Relaxed structures from a DFT study of CH3F adsorbed on Si-terminated hexagonal MoSi2(10-11)

They can include metastable forms and reference structures, such as a clean host or a free molecule. Learned potentials proposed many of the starting structures, and made any amorphous part.

A slab (CFH3Mo18Si42), relaxed in rev-vdW-DF2 with the first 27 atoms held:
65
Lattice="10.3614 0 0 -1.1248 10.3002 0 0 0 25" pbc="T T F"
Si 4.466 0.665 6
Si 9.451 2.389 6.018
Si 7.545 4.098 6
Si 2.169 5.822 6.018
Si 0.262 7.532 6
Si 5.248 9.255 6.018
Si 1.502 1.751 6.596
Si 4.58 5.184 6.596
Si 7.659 8.617 6.596
Si 7.383 1.099 7.139
Mo 5.476 2.832 7.148
Si 0.1 4.532 7.139
Mo 8.555 6.265 7.148
Si 3.179 7.965 7.139
Mo 1.273 9.699 7.148
Mo 9.818 0.487 7.717
Mo 2.536 3.92 7.717
Mo 5.614 7.354 7.717
Si 3.408 1.566 8.296
Mo 8.417 3.292 8.287
Si 6.487 4.999 8.296
Mo 1.134 6.726 8.287
Si -0.796 8.433 8.296
Mo 4.213 10.159 8.287
Si 0.491 2.657 8.839
Si 3.57 6.09 8.839
Si 6.649 9.524 8.839
Si 1.391 0.373 9.374
Si 6.365 2.104 9.43
Si 4.47 3.806 9.372
Si 9.443 5.539 9.43
Si 7.549 7.24 9.374
Si 2.161 8.972 9.431
Si 8.77 1.478 10.08
Si 1.486 4.914 10.084
Si 4.565 8.35 10.086
Mo 2.341 2.558 10.479
Mo 5.422 5.993 10.478
Mo 8.5 9.423 10.478
Si 4.275 0.84 10.589
Si 7.353 4.277 10.586
Si 0.071 7.706 10.591
Mo 6.706 0.194 11.188
Mo 9.78 3.623 11.175
Mo 2.5 7.059 11.181
Mo 5.258 3.055 11.61
Mo 8.338 6.487 11.616
Mo 1.055 9.921 11.615
Si 0.314 1.28 11.836
Si 3.397 4.715 11.829
Si 6.476 8.147 11.832
Si 7.658 2.411 12.226
Si 0.377 5.837 12.231
Si 3.455 9.275 12.234
Si 8.779 0.02 12.828
Si 3.231 1.736 12.825
Si 1.497 3.454 12.823
Si 6.302 5.164 12.825
Si 4.574 6.885 12.829
Si 9.384 8.606 12.825
H 8.993 4.359 14.981
F 7.865 2.661 15.083
H 9.872 2.84 15.411
C 8.952 3.423 15.556
H 8.783 3.627 16.622

A slab (CFH3Mo18Si42), relaxed in rev-vdW-DF2 with the first 27 atoms held:
65
Lattice="10.3614 0 0 -1.1248 10.3002 0 0 0 25" pbc="T T F"
Si 4.466 0.665 6
Si 9.451 2.389 6.018
Si 7.545 4.098 6
Si 2.169 5.822 6.018
Si 0.262 7.532 6
Si 5.248 9.255 6.018
Si 1.502 1.751 6.596
Si 4.58 5.184 6.596
Si 7.659 8.617 6.596
Si 7.383 1.099 7.139
Mo 5.476 2.832 7.148
Si 0.1 4.532 7.139
Mo 8.555 6.265 7.148
Si 3.179 7.965 7.139
Mo 1.273 9.699 7.148
Mo 9.818 0.487 7.717
Mo 2.536 3.92 7.717
Mo 5.614 7.354 7.717
Si 3.408 1.566 8.296
Mo 8.417 3.292 8.287
Si 6.487 4.999 8.296
Mo 1.134 6.726 8.287
Si -0.796 8.433 8.296
Mo 4.213 10.159 8.287
Si 0.491 2.657 8.839
Si 3.57 6.09 8.839
Si 6.649 9.524 8.839
Si 1.391 0.373 9.374
Si 6.364 2.105 9.431
Si 4.47 3.806 9.374
Si 9.444 5.538 9.431
Si 7.549 7.239 9.372
Si 2.161 8.972 9.43
Si 8.769 1.483 10.086
Si 1.488 4.911 10.08
Si 4.565 8.348 10.084
Mo 2.343 2.556 10.478
Mo 5.42 5.991 10.479
Mo 8.501 9.426 10.478
Si 4.275 0.839 10.591
Si 7.354 4.274 10.589
Si 0.07 7.71 10.586
Mo 6.704 0.192 11.181
Mo 9.784 3.627 11.188
Mo 2.498 7.057 11.175
Mo 5.259 3.054 11.615
Mo 8.337 6.489 11.61
Mo 1.056 9.92 11.616
Si 0.319 1.28 11.832
Si 3.393 4.713 11.836
Si 6.476 8.149 11.829
Si 7.658 2.408 12.235
Si 0.375 5.843 12.226
Si 3.456 9.271 12.231
Si 8.778 0.018 12.829
Si 3.227 1.739 12.825
Si 1.496 3.452 12.828
Si 6.31 5.169 12.825
Si 4.576 6.888 12.823
Si 9.381 8.597 12.825
H 1.754 7.709 14.956
F 0.574 6.049 15.081
H 2.583 6.174 15.424
C 1.679 6.787 15.549
H 1.507 7.017 16.609

A slab (CFH3Mo18Si42), relaxed in rev-vdW-DF2 with the first 27 atoms held:
65
Lattice="10.3614 0 0 -1.1248 10.3002 0 0 0 25" pbc="T T F"
Si 4.466 0.665 6
Si 9.451 2.389 6.018
Si 7.545 4.098 6
Si 2.169 5.822 6.018
Si 0.262 7.532 6
Si 5.248 9.255 6.018
Si 1.502 1.751 6.596
Si 4.58 5.184 6.596
Si 7.659 8.617 6.596
Si 7.383 1.099 7.139
Mo 5.476 2.832 7.148
Si 0.1 4.532 7.139
Mo 8.555 6.265 7.148
Si 3.179 7.965 7.139
Mo 1.273 9.699 7.148
Mo 9.818 0.487 7.717
Mo 2.536 3.92 7.717
Mo 5.614 7.354 7.717
Si 3.408 1.566 8.296
Mo 8.417 3.292 8.287
Si 6.487 4.999 8.296
Mo 1.134 6.726 8.287
Si -0.796 8.433 8.296
Mo 4.213 10.159 8.287
Si 0.491 2.657 8.839
Si 3.57 6.09 8.839
Si 6.649 9.524 8.839
Si 1.391 0.373 9.374
Si 6.365 2.104 9.431
Si 4.47 3.806 9.372
Si 9.443 5.539 9.43
Si 7.549 7.24 9.374
Si 2.161 8.972 9.431
Si 8.77 1.478 10.08
Si 1.486 4.914 10.084
Si 4.565 8.35 10.086
Mo 2.341 2.558 10.479
Mo 5.422 5.993 10.478
Mo 8.5 9.423 10.478
Si 4.275 0.841 10.589
Si 7.352 4.277 10.586
Si 0.071 7.706 10.591
Mo 6.706 0.194 11.188
Mo 9.78 3.624 11.175
Mo 2.5 7.059 11.181
Mo 5.258 3.055 11.61
Mo 8.338 6.487 11.616
Mo 1.055 9.921 11.615
Si 0.314 1.28 11.836
Si 3.397 4.715 11.829
Si 6.476 8.148 11.833
Si 7.658 2.411 12.226
Si 0.377 5.837 12.23
Si 3.454 9.275 12.234
Si 8.779 0.02 12.828
Si 3.231 1.736 12.825
Si 1.496 3.454 12.824
Si 6.3 5.165 12.824
Si 4.573 6.886 12.828
Si 9.384 8.606 12.825
H 8.902 4.442 14.929
F 7.896 2.673 15.088
H 9.869 3.019 15.48
C 8.904 3.539 15.556
H 8.677 3.789 16.601

A slab (CFH3Mo18Si42), relaxed in rev-vdW-DF2 with the first 27 atoms held:
65
Lattice="10.3614 0 0 -1.1248 10.3002 0 0 0 25" pbc="T T F"
Si 4.466 0.665 6
Si 9.451 2.389 6.018
Si 7.545 4.098 6
Si 2.169 5.822 6.018
Si 0.262 7.532 6
Si 5.248 9.255 6.018
Si 1.502 1.751 6.596
Si 4.58 5.184 6.596
Si 7.659 8.617 6.596
Si 7.383 1.099 7.139
Mo 5.476 2.832 7.148
Si 0.1 4.532 7.139
Mo 8.555 6.265 7.148
Si 3.179 7.965 7.139
Mo 1.273 9.699 7.148
Mo 9.818 0.487 7.717
Mo 2.536 3.92 7.717
Mo 5.614 7.354 7.717
Si 3.408 1.566 8.296
Mo 8.417 3.292 8.287
Si 6.487 4.999 8.296
Mo 1.134 6.726 8.287
Si -0.796 8.433 8.296
Mo 4.213 10.159 8.287
Si 0.491 2.657 8.839
Si 3.57 6.09 8.839
Si 6.649 9.524 8.839
Si 1.391 0.372 9.372
Si 6.364 2.105 9.43
Si 4.47 3.806 9.374
Si 9.443 5.538 9.431
Si 7.549 7.239 9.374
Si 2.161 8.971 9.43
Si 8.769 1.481 10.084
Si 1.486 4.916 10.086
Si 4.567 8.344 10.08
Mo 2.343 2.559 10.478
Mo 5.421 5.99 10.478
Mo 8.499 9.425 10.479
Si 4.274 0.844 10.586
Si 7.353 4.273 10.591
Si 0.072 7.707 10.589
Mo 6.701 0.19 11.175
Mo 9.782 3.626 11.181
Mo 2.502 7.06 11.188
Mo 5.259 3.053 11.616
Mo 8.338 6.488 11.615
Mo 1.055 9.922 11.61
Si 0.318 1.282 11.829
Si 3.398 4.714 11.832
Si 6.472 8.147 11.836
Si 7.659 2.404 12.231
Si 0.376 5.842 12.235
Si 3.454 9.277 12.226
Si 8.779 0.021 12.823
Si 3.223 1.73 12.825
Si 1.495 3.452 12.829
Si 6.306 5.173 12.825
Si 4.575 6.886 12.828
Si 9.389 8.602 12.825
H 5.91 0.912 14.983
F 3.655 9.515 15.081
H 5.66 9.691 15.415
C 4.741 10.275 15.558
H 5.694 0.178 16.623

A slab (CFH3Mo18Si42), relaxed in rev-vdW-DF2 with the first 27 atoms held:
65
Lattice="10.3614 0 0 -1.1248 10.3002 0 0 0 25" pbc="T T F"
Si 4.466 0.665 6
Si 9.451 2.389 6.018
Si 7.545 4.098 6
Si 2.169 5.822 6.018
Si 0.262 7.532 6
Si 5.248 9.255 6.018
Si 1.502 1.751 6.596
Si 4.58 5.184 6.596
Si 7.659 8.617 6.596
Si 7.383 1.099 7.139
Mo 5.476 2.832 7.148
Si 0.1 4.532 7.139
Mo 8.555 6.265 7.148
Si 3.179 7.965 7.139
Mo 1.273 9.699 7.148
Mo 9.818 0.487 7.717
Mo 2.536 3.92 7.717
Mo 5.614 7.354 7.717
Si 3.408 1.566 8.296
Mo 8.417 3.292 8.287
Si 6.487 4.999 8.296
Mo 1.134 6.726 8.287
Si -0.796 8.433 8.296
Mo 4.213 10.159 8.287
Si 0.491 2.657 8.839
Si 3.57 6.09 8.839
Si 6.649 9.524 8.839
Si 1.391 0.373 9.374
Si 6.364 2.105 9.431
Si 4.471 3.806 9.373
Si 9.444 5.538 9.43
Si 7.549 7.239 9.372
Si 2.161 8.972 9.43
Si 8.769 1.483 10.087
Si 1.488 4.912 10.08
Si 4.565 8.348 10.085
Mo 2.343 2.556 10.477
Mo 5.421 5.991 10.479
Mo 8.5 9.426 10.479
Si 4.275 0.84 10.59
Si 7.355 4.274 10.59
Si 0.07 7.71 10.585
Mo 6.703 0.192 11.182
Mo 9.784 3.627 11.188
Mo 2.498 7.057 11.179
Mo 5.259 3.054 11.615
Mo 8.337 6.489 11.609
Mo 1.055 9.92 11.615
Si 0.318 1.28 11.832
Si 3.393 4.714 11.835
Si 6.475 8.147 11.83
Si 7.659 2.409 12.236
Si 0.376 5.845 12.227
Si 3.455 9.272 12.233
Si 8.779 0.017 12.829
Si 3.228 1.738 12.824
Si 1.497 3.45 12.825
Si 6.303 5.173 12.823
Si 4.571 6.889 12.829
Si 9.386 8.597 12.825
H 9.295 4.189 15.043
F 0.291 5.713 15.127
H 8.629 5.832 15.371
C 9.452 5.135 15.582
H 9.551 4.957 16.661
